Relaxed crystal structures

Ra2CuO2I (R-3m), relaxed in r2SCAN+rVV10:
{"group": "R-3m", "cell": {"a": 4.461, "c": 30.867}, "sites": [["Ra", "6c", 0, 0, 0.2535], ["Cu", "3a", 0, 0, 0], ["O", "6c", 0, 0, 0.0578], ["I", "3b", 0, 0, 0.5]]}

Ba2CuO2I (Pmmn), relaxed in r2SCAN+rVV10:
{"group": "Pmmn", "origin": 2, "cell": {"a": 4.495, "b": 10.182, "c": 7.576}, "sites": [["Ba", "4e", 0.25, 0.0105, 0.2118], ["Cu", "2a", 0.25, 0.25, 0.8886], ["O", "4e", 0.25, 0.0751, 0.8888], ["I", "2b", 0.25, 0.75, 0.564]]}

Ba2CuO2Br (Pmmn), relaxed in r2SCAN+rVV10:
{"group": "Pmmn", "origin": 2, "cell": {"a": 4.539, "b": 10.002, "c": 6.706}, "sites": [["Ba", "4e", 0.25, 0.0199, 0.2338], ["Cu", "2a", 0.25, 0.25, 0.8605], ["O", "4e", 0.25, 0.0714, 0.8622], ["Br", "2b", 0.25, 0.75, 0.5737]]}

Ba2CuO2At (Pmmn), relaxed in r2SCAN+rVV10:
{"group": "Pmmn", "origin": 2, "cell": {"a": 4.498, "b": 10.255, "c": 7.788}, "sites": [["Ba", "4e", 0.25, 0.0078, 0.2062], ["Cu", "2a", 0.25, 0.25, 0.8936], ["O", "4e", 0.25, 0.0763, 0.8938], ["At", "2b", 0.25, 0.75, 0.5621]]}

Sr2CuO2I (Pmmn), relaxed in r2SCAN+rVV10:
{"group": "Pmmn", "origin": 2, "cell": {"a": 4.291, "b": 9.86, "c": 7.083}, "sites": [["Sr", "4e", 0.25, 0.0161, 0.2059], ["Cu", "2a", 0.25, 0.25, 0.8759], ["O", "4e", 0.25, 0.0693, 0.8753], ["I", "2b", 0.25, 0.75, 0.5649]]}

Ba2CuO2I (Pmmn), relaxed in r2SCAN:
{"group": "Pmmn", "origin": 2, "cell": {"a": 4.506, "b": 10.238, "c": 7.792}, "sites": [["Ba", "4e", 0.25, 0.0086, 0.2073], ["Cu", "2a", 0.25, 0.25, 0.8933], ["O", "4e", 0.25, 0.0759, 0.8935], ["I", "2b", 0.25, 0.75, 0.5662]]}
